Relaxed surfaces of K2P24Ru18Ca9Ni6 (Cmm2)

Miller indices refer to the conventional cell with roughly a = 5.7 Å, b = 17.1 Å, c = 20.6 Å. A slab's termination, or an adsorbate's site, needn't be the most stable one. Unless it was free, the lattice is the bulk crystal's, which may come from another functional.

A (131) slab (27 Ca, 6 K, 18 Ni, 72 P and 54 Ru atoms), relaxed in r2SCAN with the first 61 atoms held:
177
Lattice="12.0656 0 0 4.0213 21.0325 0 0 0 27.1521" pbc="T T F"
K 11.938 19.528 11.477
K 4.15 19.479 11.728
P 2.012 10.027 11.805
P 6.034 10.027 11.805
P 10.055 10.027 11.805
Ru 4.023 11.181 12.029
Ru 8.045 11.181 12.03
Ru 12.066 11.181 12.03
Ru 2.014 1.633 12.218
Ru 6.032 1.633 12.219
Ru 10.056 1.621 12.216
P 4.023 2.75 12.436
P 8.045 2.741 12.434
P 12.067 2.741 12.434
Ca 6.034 13.592 12.499
Ca 10.059 13.596 12.504
Ca 14.074 13.597 12.497
P 4.023 5.104 12.894
P 8.045 5.102 12.895
P 12.066 5.102 12.894
Ru 4.022 15.954 12.962
Ru 8.046 15.955 12.957
Ru 12.066 15.971 12.963
Ni 2.012 6.18 13.103
Ni 6.034 6.179 13.105
Ni 10.056 6.178 13.104
P 6.034 17.05 13.173
P 10.052 17.069 13.173
P 14.081 17.068 13.18
Ca 4.023 8.384 13.533
Ca 8.045 8.383 13.533
Ca 12.067 8.383 13.533
P 6.032 0.142 13.974
P 10.059 0.141 13.979
P 2.012 0.155 13.979
Ru 6.034 10.797 14.004
Ru 10.056 10.796 14.003
Ru 14.077 10.797 14.003
Ru 4.024 1.249 14.19
Ru 8.045 1.236 14.19
Ru 12.067 1.248 14.194
P 4.023 11.916 14.221
P 8.045 11.917 14.222
P 12.066 11.917 14.221
Ca 2.012 3.598 14.65
Ca 10.055 3.594 14.647
Ca 6.036 3.593 14.65
P 4.023 14.472 14.719
P 8.046 14.485 14.723
P 12.065 14.485 14.721
Ru 6.032 15.57 14.934
Ru 10.056 15.587 14.937
Ru 14.08 15.57 14.932
Ni 4.024 5.795 15.078
Ni 8.045 5.794 15.077
Ni 12.066 5.795 15.077
P 2.012 6.876 15.288
P 6.035 6.876 15.289
P 10.056 6.876 15.288
K 7.917 18.759 15.424
K 12.195 18.71 15.675
P 6.033 11.477 7.563
P 10.098 10.823 7.891
P 14.037 10.824 7.89
K 7.974 20.062 8.137
Ru 3.957 11.884 8.172
Ru 8.11 11.88 8.172
Ru 12.068 11.9 8.168
Ca 6.03 14.333 8.24
Ru 2.017 2.62 8.349
Ru 6.029 2.618 8.346
Ru 10.053 2.607 8.344
Ca 10.01 14.376 8.353
Ca 14.137 14.39 8.373
P 4.024 3.703 8.525
P 8.047 3.697 8.515
P 12.06 3.691 8.518
P 6.041 17.188 8.564
P 8.042 5.948 8.935
P 12.066 5.937 8.94
P 4.026 5.953 8.936
Ru 8.101 16.603 9.052
Ru 3.968 16.661 9.075
Ru 12.08 16.656 9.058
P 10.075 17.655 9.105
P 14.057 17.704 9.149
Ca 4.005 9.116 9.348
Ca 8.064 9.116 9.348
Ca 12.066 9.056 9.299
Ni 2.012 6.738 9.48
Ni 10.054 6.737 9.48
Ni 6.034 6.753 9.478
P 10.054 1.037 9.954
P 2.008 1.052 9.959
P 6.034 1.053 9.957
Ru 6.034 11.602 10.037
Ru 10.095 11.591 10.097
Ru 14.038 11.591 10.096
Ru 4.023 2.098 10.226
Ru 8.046 2.093 10.225
Ru 12.062 2.088 10.225
P 3.998 12.69 10.276
P 8.07 12.686 10.277
P 12.067 12.739 10.29
Ca 2.007 4.34 10.743
Ca 6.039 4.343 10.742
Ca 10.054 4.336 10.739
P 4.006 15.221 10.78
P 8.065 15.193 10.784
P 12.069 15.19 10.779
Ru 6.041 16.262 10.933
Ru 10.084 16.295 10.982
Ru 14.045 16.313 10.991
Ni 4.024 6.646 11.115
Ni 8.044 6.645 11.114
Ni 12.066 6.639 11.116
P 2.012 7.673 11.404
P 6.034 7.679 11.404
P 10.055 7.672 11.404
P 2.012 9.292 15.804
P 6.034 9.29 15.807
P 10.056 9.295 15.807
Ru 4.024 10.418 15.98
Ru 8.044 10.421 15.981
Ru 12.067 10.421 15.98
Ru 2.036 0.871 16.172
Ru 6.008 0.852 16.163
Ru 10.062 0.879 16.215
P 8.039 1.93 16.379
P 4.026 1.971 16.381
P 12.077 1.955 16.373
Ca 6.04 12.791 16.462
Ca 10.052 12.795 16.462
Ca 14.075 12.788 16.459
P 4.025 4.3 16.723
P 8.043 4.291 16.723
P 12.07 4.3 16.721
Ru 4.024 15.082 16.92
Ru 8.046 15.094 16.922
Ru 12.064 15.083 16.922
Ni 2.014 5.342 16.98
Ni 6.036 5.337 16.978
Ni 10.056 5.342 16.977
P 6.035 16.14 17.193
P 10.056 16.146 17.201
P 14.074 16.131 17.194
Ca 4.024 7.683 17.702
Ca 8.044 7.693 17.696
Ca 12.069 7.696 17.698
Ru 2.013 10.185 17.883
Ru 6.035 10.187 17.884
Ru 10.054 10.191 17.885
P 6.049 20.538 18.045
P 10.039 20.49 18.008
Ru 4.036 0.498 18.093
Ru 7.991 0.513 18.097
Ru 12.121 0.566 18.116
P 4.023 11.193 18.222
P 8.044 11.2 18.223
P 12.068 11.196 18.223
P 4.024 13.498 18.635
P 8.048 13.507 18.64
P 12.062 13.5 18.642
P 14.084 21.013 18.621
Ni 4.024 5.096 18.705
Ni 8.05 5.117 18.697
Ni 12.064 5.124 18.696
Ca 1.999 2.799 18.771
Ca 6.058 2.785 18.757
Ca 10.054 2.871 18.809
Ru 6.029 14.584 18.803
Ru 10.056 14.588 18.808
Ru 14.082 14.576 18.803
K 3.963 18.143 19.04
P 2.013 5.778 19.208
P 6.036 5.76 19.211
P 10.057 5.838 19.194

A (102) slab (45 Ca, 10 K, 30 Ni, 120 P and 90 Ru atoms), relaxed in r2SCAN with the first 95 atoms held:
295
Lattice="17.0646 0 0 0 23.5707 0 0 0 27.5568" pbc="T T F"
Ru 1.421 3.345 11.595
Ru 7.111 3.347 11.599
Ru 9.953 3.347 11.599
Ru 15.644 3.345 11.595
Ru 4.266 3.357 11.591
Ru 12.798 3.357 11.591
P 0 12.029 11.683
P 5.686 12.018 11.689
P 11.378 12.018 11.689
P 0 17.711 11.799
P 5.688 17.711 11.799
P 11.376 17.711 11.799
P 0 23.133 12.058
P 5.687 23.135 12.057
P 11.377 23.135 12.057
P 0 5.007 12.305
P 5.692 5.02 12.298
P 11.373 5.02 12.298
P 2.839 10.055 12.77
P 8.532 10.071 12.761
P 14.226 10.055 12.77
P 2.844 15.681 12.917
P 8.532 15.682 12.917
P 14.22 15.681 12.917
P 2.845 21.209 13.118
P 8.532 21.209 13.118
P 14.22 21.209 13.118
P 2.844 3.043 13.387
P 8.532 3.035 13.391
P 14.22 3.043 13.387
Ru 1.421 11.734 13.466
Ru 4.266 11.72 13.476
Ru 7.111 11.737 13.47
Ru 9.953 11.737 13.47
Ru 12.798 11.72 13.476
Ru 15.644 11.734 13.466
Ca 0 14.53 13.551
Ca 5.683 14.526 13.554
Ca 11.381 14.526 13.554
Ru 1.422 17.367 13.612
Ru 4.266 17.367 13.611
Ru 7.11 17.367 13.612
Ru 9.955 17.367 13.612
Ru 12.798 17.367 13.611
Ru 15.642 17.367 13.612
Ca 0 20.206 13.671
Ca 5.688 20.207 13.67
Ca 11.376 20.207 13.67
K 5.869 8.225 13.778
K 11.196 8.225 13.778
Ni 1.423 22.859 13.832
Ni 4.266 22.86 13.832
Ni 7.109 22.86 13.832
Ni 9.955 22.86 13.832
Ni 12.798 22.86 13.832
Ni 15.642 22.859 13.832
Ca 0 1.935 13.997
Ca 5.686 1.939 13.995
Ca 11.379 1.939 13.995
Ru 1.421 4.719 14.089
Ru 4.266 4.729 14.081
Ru 7.111 4.717 14.086
Ru 9.953 4.717 14.086
Ru 12.798 4.729 14.081
Ru 15.644 4.719 14.089
P 2.846 13.39 14.18
P 8.532 13.401 14.173
P 14.219 13.39 14.18
P 2.844 19.083 14.289
P 8.532 19.083 14.29
P 14.221 19.083 14.289
P 2.845 0.936 14.548
P 8.532 0.934 14.549
P 14.22 0.936 14.548
P 2.841 6.392 14.789
P 8.532 6.379 14.795
P 14.224 6.392 14.789
P 0 11.444 15.252
P 5.693 11.427 15.261
P 11.371 11.427 15.261
P 0 17.054 15.407
P 5.688 17.054 15.408
P 11.377 17.054 15.408
P 0 22.581 15.609
P 5.687 22.581 15.609
P 11.377 22.581 15.609
P 0 4.408 15.882
P 5.688 4.415 15.878
P 11.376 4.415 15.878
Ru 1.421 13.109 15.96
Ru 4.266 13.093 15.967
Ru 7.111 13.107 15.956
Ru 9.953 13.107 15.956
Ru 12.798 13.093 15.967
Ru 15.644 13.109 15.96
P 2.916 7.631 7.795
P 8.532 7.602 7.845
P 14.149 7.631 7.795
P 2.854 12.908 8.079
P 8.532 12.915 8.069
P 14.21 12.908 8.079
Ca 0 11.795 8.24
Ca 5.694 11.825 8.242
Ca 11.371 11.825 8.242
P 2.842 18.448 8.266
P 8.532 18.448 8.267
P 14.223 18.448 8.266
P 2.842 0.311 8.516
P 8.532 0.303 8.512
P 14.222 0.311 8.516
Ru 1.419 9.1 8.498
Ru 4.389 9.09 8.521
Ru 7.043 9.087 8.525
Ru 10.022 9.087 8.525
Ru 12.676 9.09 8.521
Ru 15.646 9.1 8.498
Ca 0 17.516 8.567
Ca 5.686 17.522 8.567
Ca 11.379 17.522 8.567
K 5.822 5.556 8.671
K 11.242 5.556 8.671
Ru 1.42 14.543 8.756
Ru 15.645 14.543 8.756
Ru 4.273 14.553 8.754
Ru 7.105 14.55 8.755
Ru 9.959 14.55 8.755
Ru 12.791 14.553 8.754
Ca 0 22.722 8.907
Ca 5.685 22.723 8.905
Ca 11.38 22.723 8.905
P 2.871 10.736 9.143
P 8.532 10.735 9.141
P 14.194 10.736 9.143
Ru 1.4 1.92 9.187
Ru 4.286 1.92 9.193
Ru 7.092 1.914 9.191
Ru 9.972 1.914 9.191
Ru 12.778 1.92 9.193
Ru 15.665 1.92 9.187
Ni 1.636 20.084 9.168
Ni 4.047 20.085 9.168
Ni 7.327 20.084 9.169
Ni 9.738 20.084 9.169
Ni 13.017 20.085 9.168
Ni 15.428 20.084 9.168
P 2.843 16.305 9.293
P 8.532 16.308 9.295
P 14.222 16.305 9.293
P 2.842 21.848 9.647
P 8.532 21.846 9.648
P 14.222 21.848 9.647
P 2.843 3.595 9.772
P 8.532 3.586 9.775
P 14.221 3.595 9.772
P 0 8.722 10.218
P 5.71 8.66 10.332
P 11.355 8.66 10.332
P 0 14.252 10.46
P 5.687 14.255 10.462
P 11.378 14.255 10.462
P 0 19.901 10.561
P 5.687 19.904 10.558
P 11.378 19.904 10.558
P 0 1.637 10.916
P 5.689 1.641 10.92
P 11.376 1.641 10.92
Ru 1.434 10.408 10.946
Ru 15.63 10.408 10.946
Ru 4.263 10.39 10.964
Ru 7.121 10.407 10.954
Ru 9.943 10.407 10.954
Ru 12.801 10.39 10.964
Ca 2.847 13.16 11.058
Ca 8.532 13.168 11.056
Ca 14.218 13.16 11.058
Ru 1.421 15.981 11.126
Ru 4.267 15.984 11.126
Ru 7.109 15.983 11.126
Ru 9.956 15.983 11.126
Ru 12.798 15.984 11.126
Ru 15.644 15.981 11.126
K 2.646 6.867 11.209
K 14.419 6.867 11.209
Ca 2.844 18.791 11.297
Ca 8.532 18.792 11.297
Ca 14.221 18.791 11.297
Ni 1.369 21.523 11.354
Ni 4.318 21.524 11.353
Ni 7.056 21.523 11.353
Ni 10.008 21.523 11.353
Ni 12.746 21.524 11.353
Ni 15.696 21.523 11.354
Ca 2.842 0.608 11.486
Ca 8.532 0.603 11.489
Ca 14.223 0.608 11.486
Ca 8.532 15.897 16.048
Ca 2.843 15.892 16.051
Ca 14.221 15.892 16.051
Ru 1.427 18.729 16.109
Ru 4.262 18.728 16.109
Ru 7.115 18.728 16.109
Ru 9.95 18.728 16.109
Ru 12.803 18.728 16.109
Ru 15.638 18.729 16.109
Ca 2.844 21.53 16.156
Ca 8.532 21.53 16.156
Ca 14.221 21.53 16.156
Ni 1.383 0.609 16.302
Ni 4.306 0.609 16.301
Ni 7.07 0.608 16.301
Ni 9.995 0.608 16.301
Ni 12.758 0.609 16.301
Ni 15.682 0.609 16.302
Ca 2.847 3.335 16.365
Ca 8.532 3.33 16.366
Ca 14.217 3.335 16.365
K 2.646 9.584 16.355
K 14.418 9.584 16.355
Ru 1.427 6.062 16.588
Ru 4.268 6.076 16.576
Ru 7.115 6.061 16.582
Ru 9.95 6.061 16.582
Ru 12.796 6.076 16.576
Ru 15.637 6.062 16.588
P 0 14.839 16.602
P 5.688 14.832 16.6
P 11.376 14.832 16.6
P 0 20.457 16.778
P 5.688 20.456 16.778
P 11.376 20.456 16.778
P 0 2.241 17.074
P 5.688 2.242 17.069
P 11.376 2.242 17.069
P 5.707 7.802 17.231
P 11.358 7.802 17.231
P 0 7.754 17.312
P 2.842 12.925 17.786
P 8.532 12.932 17.783
P 14.222 12.925 17.786
P 2.844 18.455 17.946
P 8.532 18.455 17.946
P 14.22 18.455 17.946
P 2.844 0.232 18.013
P 8.532 0.231 18.013
P 14.22 0.232 18.013
Ru 1.404 14.623 18.335
Ru 4.283 14.619 18.331
Ru 7.095 14.625 18.332
Ru 9.969 14.625 18.332
Ru 12.782 14.619 18.331
Ru 15.661 14.623 18.335
P 2.862 5.672 18.379
P 8.532 5.672 18.382
P 14.202 5.672 18.379
Ni 1.64 2.013 18.472
Ni 4.055 2.007 18.472
Ni 7.325 2.01 18.471
Ni 9.74 2.01 18.471
Ni 13.009 2.007 18.472
Ni 15.424 2.013 18.472
Ru 1.414 20.171 18.497
Ru 4.274 20.171 18.497
Ru 7.102 20.17 18.497
Ru 9.963 20.17 18.497
Ru 12.79 20.171 18.497
Ru 15.651 20.171 18.497
Ca 0 17.364 18.737
Ca 5.685 17.362 18.737
Ca 11.379 17.362 18.737
Ca 0 22.977 18.75
Ca 5.689 22.976 18.75
Ca 11.376 22.976 18.75
K 5.858 10.866 18.851
K 11.207 10.866 18.851
Ru 4.38 7.322 19.033
Ru 7.039 7.323 19.026
Ru 10.026 7.323 19.026
Ru 12.684 7.322 19.033
P 2.844 16.222 19.029
P 8.532 16.229 19.031
P 14.22 16.222 19.029
Ru 1.384 7.303 19.057
Ru 15.681 7.303 19.057
Ca 0 4.511 19.211
Ca 5.694 4.501 19.223
Ca 11.37 4.501 19.223
P 2.844 21.812 19.156
P 8.532 21.811 19.156
P 14.221 21.812 19.156
P 2.855 3.613 19.42
P 8.532 3.611 19.426
P 14.21 3.613 19.42
P 8.532 8.795 19.723
P 2.891 8.754 19.764
P 14.174 8.754 19.764

A (132) slab (27 Ca, 6 K, 18 Ni, 72 P and 54 Ru atoms), relaxed in r2SCAN with the first 77 atoms held:
177
Lattice="12.0656 0 0 -4.0231 22.1561 0 0 0 27.0151" pbc="T T F"
Ni 0.003 2.216 11.34
Ni 4.024 2.215 11.339
Ni 8.045 2.216 11.34
P -2.006 13.647 11.481
P 2.012 13.631 11.471
P 6.031 13.649 11.475
Ru -2.01 19.314 11.527
Ru 2.014 19.326 11.531
Ru 6.032 19.326 11.533
P 0.002 8.391 11.588
P 4.024 8.392 11.589
P 8.045 8.392 11.588
P 2.014 3.242 11.74
P 6.034 3.242 11.739
P 10.057 3.242 11.74
P 0.001 20.378 11.942
P 4.023 20.386 11.945
P 8.045 20.378 11.942
P 0.002 10.818 12.533
P 4.025 10.83 12.539
P 8.044 10.831 12.537
P 2.013 5.503 12.621
P 6.035 5.503 12.621
P 10.057 5.503 12.621
P 0.003 0.463 12.816
P 4.024 0.463 12.815
P 8.046 0.465 12.816
Ru -2.007 11.86 12.939
Ru 2.01 11.86 12.94
Ru 6.035 11.876 12.946
Ru 0.002 6.599 13.048
Ru 4.024 6.598 13.048
Ru 8.046 6.599 13.047
P -2.007 17.544 12.999
P 6.032 17.546 12.994
P 2.012 17.558 13.001
Ni 2.013 1.485 13.213
Ni 6.035 1.486 13.213
Ni 10.057 1.485 13.214
Ru 0.001 18.595 13.408
Ru 4.024 18.597 13.404
Ru 8.045 18.584 13.401
Ca 2.016 8.89 13.944
Ca 6.031 8.893 13.938
Ca 10.057 8.887 13.939
Ca 0.002 3.578 14.029
Ca 4.024 3.578 14.029
Ca 8.046 3.579 14.029
K 3.896 14.911 13.991
K 8.173 14.818 14.229
Ca -2.011 20.823 14.272
Ca 2.012 20.826 14.275
Ca 6.036 20.822 14.275
Ru 0.003 11.131 14.811
Ru 4.024 11.146 14.819
Ru 8.045 11.129 14.815
Ru 2.013 5.868 14.921
Ru 6.035 5.869 14.921
Ru 10.057 5.869 14.922
Ni 0.003 0.755 15.087
Ni 4.024 0.756 15.087
Ni 8.047 0.756 15.088
P -2.009 12.17 15.219
P 2.009 12.189 15.222
P 6.038 12.187 15.229
P 0.003 6.932 15.336
P 4.024 6.932 15.335
P 8.046 6.931 15.335
Ru -2.007 17.866 15.279
Ru 2.011 17.866 15.28
Ru 6.035 17.854 15.275
P 2.013 1.782 15.487
P 6.035 1.782 15.487
P 10.058 1.782 15.488
P 0.002 18.926 15.693
P 4.024 18.918 15.689
P 8.045 18.918 15.689
Ru -2.01 20.937 7.882
Ru 2.012 20.942 7.882
Ru 6.032 20.947 7.882
P 0 21.972 8.252
P 4.021 21.977 8.256
P 8.046 21.974 8.251
P -0.002 12.293 8.805
P 4.026 12.299 8.797
P 8.047 12.299 8.803
P 6.034 7.049 8.881
P 2.014 7.056 8.879
P 10.056 7.057 8.877
P 0.004 1.955 9.053
P 4.022 1.954 9.053
P 8.045 1.962 9.052
Ru 2.006 13.24 9.247
P -2.01 19.117 9.203
P 2.016 19.129 9.207
P 6.027 19.135 9.205
Ru 6.041 13.246 9.251
Ru -2.01 13.255 9.256
Ru 0.002 7.959 9.363
Ru 4.025 7.959 9.362
Ru 8.044 7.959 9.363
Ni 2.013 2.653 9.701
Ni 6.033 2.655 9.7
Ni 10.058 2.655 9.7
Ru 0 20.105 9.652
Ru 4.022 20.119 9.657
Ru 8.045 20.108 9.652
Ca 2.013 10.348 9.937
Ca 10.054 10.345 9.939
Ca 6.036 10.352 9.944
Ca 0.002 4.992 10.004
Ca 4.023 4.991 10.004
Ca 8.046 4.991 10.003
K 7.816 16.367 10.19
K 0.176 16.322 10.396
Ca 2.014 0.066 10.548
Ca 6.033 0.07 10.548
Ca 10.058 0.072 10.548
Ru 0 12.576 11.07
Ru 4.024 12.575 11.064
Ru 8.046 12.588 11.072
Ru 2.014 7.325 11.19
Ru 6.034 7.324 11.191
Ru 10.056 7.324 11.189
P 0.013 9.341 16.28
P 4.016 9.344 16.279
P 8.046 9.335 16.278
P 2.012 4.025 16.366
P 6.035 4.028 16.369
P 10.059 4.025 16.367
P 4.025 21.146 16.441
P 8.045 21.144 16.436
P 0.001 21.151 16.439
Ru 2.014 10.403 16.673
Ru 6.029 10.367 16.691
Ru 10.064 10.364 16.686
Ru 0.003 5.11 16.765
Ru 4.023 5.112 16.766
Ru 8.047 5.111 16.769
P 6.04 16.143 16.834
P -2.014 16.191 16.882
Ni -2.011 22.112 16.889
Ni 2.013 22.119 16.889
Ni 6.037 22.111 16.888
Ru -0.029 17.197 17.118
Ru 4.058 17.159 17.094
Ru 8.036 17.153 17.093
P 2.012 16.495 17.534
K -0.19 13.467 17.742
Ca 2.013 7.393 17.934
Ca 6.035 7.395 17.947
Ca 10.058 7.397 17.945
Ca 0.002 2.111 18.017
Ca 4.023 2.125 18.013
Ca 8.049 2.124 18.014
K 4.342 13.385 17.989
Ca -1.987 19.271 18.187
Ca 2.014 19.33 18.222
Ca 6.013 19.27 18.171
Ru 0.037 9.742 18.508
Ru 3.989 9.732 18.509
Ru 8.051 9.696 18.502
Ni 8.046 21.546 18.532
Ni 0.005 21.574 18.535
Ni 4.021 21.569 18.537
Ru 2.011 4.468 18.599
Ru 6.032 4.472 18.601
Ru 10.063 4.47 18.6
P 6.028 10.46 19.009
P 10.068 10.487 18.994
P 2.015 10.681 18.958
P 8.049 5.349 19.087
P 0.006 5.374 19.081
P 4.019 5.363 19.084
P 6.036 0.009 19.161
P -2.01 22.108 19.161
P 6.036 22.097 19.162

A (131) slab (27 Ca, 6 K, 18 Ni, 72 P and 54 Ru atoms), relaxed in r2SCAN with the first 71 atoms held:
177
Lattice="12.0656 0 0 4.0213 21.0325 0 0 0 28.3656" pbc="T T F"
Ru 4.024 0.467 11.943
Ru 8.045 0.479 11.948
Ru 12.068 0.48 11.944
P 4.024 11.148 11.976
P 8.045 11.148 11.975
P 12.067 11.147 11.975
Ca 2.015 2.824 12.404
Ca 6.033 2.825 12.401
Ca 10.057 2.829 12.403
P 4.025 13.716 12.477
P 8.044 13.716 12.474
P 12.067 13.703 12.473
Ru 6.035 14.818 12.69
Ru 10.059 14.801 12.686
Ru 14.076 14.801 12.688
Ni 4.024 5.025 12.831
Ni 8.045 5.026 12.831
Ni 12.068 5.026 12.832
P 2.014 6.107 13.043
P 6.034 6.107 13.042
P 10.057 6.107 13.042
K 3.896 17.99 13.178
K 8.173 17.941 13.429
P 2.013 8.489 13.506
P 6.035 8.489 13.506
P 10.057 8.489 13.506
Ru 4.024 9.643 13.731
Ru 8.046 9.643 13.731
Ru 12.068 9.643 13.731
Ru 2.013 0.083 13.917
Ru 6.037 0.095 13.919
Ru 10.055 0.095 13.92
P 4.024 1.203 14.135
P 8.046 1.212 14.137
P 12.068 1.203 14.135
Ca 6.031 12.059 14.198
Ca 10.057 12.054 14.201
Ca 14.082 12.058 14.205
P 4.024 3.564 14.595
P 8.046 3.566 14.596
P 12.068 3.564 14.596
Ru 4.024 14.433 14.664
Ru 8.045 14.416 14.663
Ru 12.069 14.417 14.659
Ni 2.013 4.64 14.805
Ni 6.035 4.641 14.804
Ni 10.057 4.641 14.806
P 6.038 15.53 14.881
P 10.057 15.512 14.874
P 14.075 15.531 14.874
Ca 4.024 6.845 15.235
Ca 8.046 6.846 15.235
Ca 12.068 6.845 15.234
Ru 2.013 9.258 15.705
Ru 6.035 9.259 15.705
Ru 10.057 9.259 15.705
P 6.037 19.635 15.68
P 10.057 19.65 15.68
P 14.076 19.636 15.675
P 4.024 10.379 15.923
P 8.046 10.378 15.923
P 12.068 10.379 15.923
Ru 4.024 20.731 15.891
Ru 8.045 20.742 15.895
Ru 12.068 20.743 15.891
Ca 2.012 2.056 16.349
Ca 6.035 2.06 16.351
Ca 10.059 2.055 16.352
P 4.023 12.947 16.422
P 8.046 12.934 16.421
P 12.069 12.947 16.425
P 2.021 1.116 7.384
P 6.043 0.296 7.746
P 10.04 0.419 7.711
Ru 8.021 1.321 8.057
Ru 4.094 1.364 8.067
Ru 12.014 1.413 8.061
Ca 6.021 3.712 8.34
Ca 10.068 3.719 8.328
Ca 2.008 3.851 8.295
P 2.014 6.901 9.125
P 6.036 6.892 9.117
P 10.052 6.891 9.115
K 7.669 18.88 9.143
Ni 4.025 5.921 9.291
Ni 8.044 5.914 9.28
Ni 12.065 5.924 9.293
K 12.274 18.733 9.433
P 2.016 9.218 9.528
P 6.031 9.215 9.53
P 10.057 9.218 9.531
Ru 2.013 0.99 9.928
Ru 4.024 10.277 9.871
Ru 8.043 10.271 9.871
Ru 12.07 10.269 9.872
Ru 6.059 0.883 9.983
Ru 10.029 0.922 9.969
Ca 10.055 12.807 10.093
Ca 14.053 12.866 10.132
P 4.05 1.992 10.21
P 8.036 2.008 10.213
P 12.046 2.005 10.211
Ca 6.06 12.867 10.152
P 10.057 15.712 10.202
P 4.035 4.311 10.711
P 8.041 4.314 10.709
P 12.059 4.316 10.716
Ni 6.037 5.397 10.85
Ni 10.051 5.395 10.847
Ru 12.1 15.131 10.755
Ru 4.035 15.184 10.776
Ru 8.009 15.178 10.772
P 6.028 16.231 10.848
P 14.085 16.167 10.807
Ni 2.014 5.391 10.854
Ca 4.024 7.669 11.344
Ca 8.046 7.666 11.34
Ca 12.066 7.668 11.346
P 10.064 20.397 11.72
P 14.072 20.432 11.714
P 6.03 20.471 11.667
Ru 2.015 10.038 11.766
Ru 6.033 10.037 11.765
Ru 10.056 10.035 11.765
Ru 6.037 14.013 16.673
Ru 10.055 14.008 16.672
Ru 14.08 14.031 16.676
Ni 4.024 4.306 16.795
Ni 8.047 4.308 16.794
Ni 12.068 4.307 16.795
P 2.014 5.39 16.934
P 6.035 5.39 16.934
P 10.058 5.391 16.934
K 11.879 17.172 17.211
K 4.285 17.156 17.428
P 2.013 7.741 17.479
P 6.035 7.741 17.479
P 10.058 7.742 17.48
Ru 4.024 8.855 17.676
Ru 8.046 8.853 17.676
Ru 12.069 8.854 17.676
Ru 6.028 20.499 17.795
Ru 10.064 20.502 17.797
Ru 14.079 20.492 17.792
P 4.025 0.531 18.081
P 8.047 0.534 18.072
P 12.068 0.53 18.073
Ca 6.034 11.219 18.172
Ca 10.06 11.22 18.173
Ca 14.077 11.227 18.17
Ni 2.012 3.821 18.387
Ni 6.035 3.822 18.388
Ni 10.059 3.823 18.388
P 4.023 2.841 18.563
P 8.049 2.844 18.565
P 12.067 2.841 18.562
Ru 4.024 13.494 18.646
Ru 8.047 13.481 18.642
Ru 12.069 13.498 18.646
P 6.041 14.53 18.942
P 10.052 14.536 18.938
P 14.08 14.55 18.943
Ca 4.024 6.025 19.232
Ca 8.046 6.024 19.232
Ca 12.069 6.026 19.233
Ru 2.013 8.541 19.582
Ru 6.034 8.54 19.582
Ru 10.058 8.541 19.583
P 4.023 9.579 19.93
P 8.046 9.575 19.93
P 12.069 9.58 19.929
P 4.022 11.887 20.351
P 8.048 11.883 20.35
P 12.069 11.89 20.351
Ru 6.036 12.959 20.533
Ru 10.057 12.964 20.531
Ru 14.079 12.969 20.532
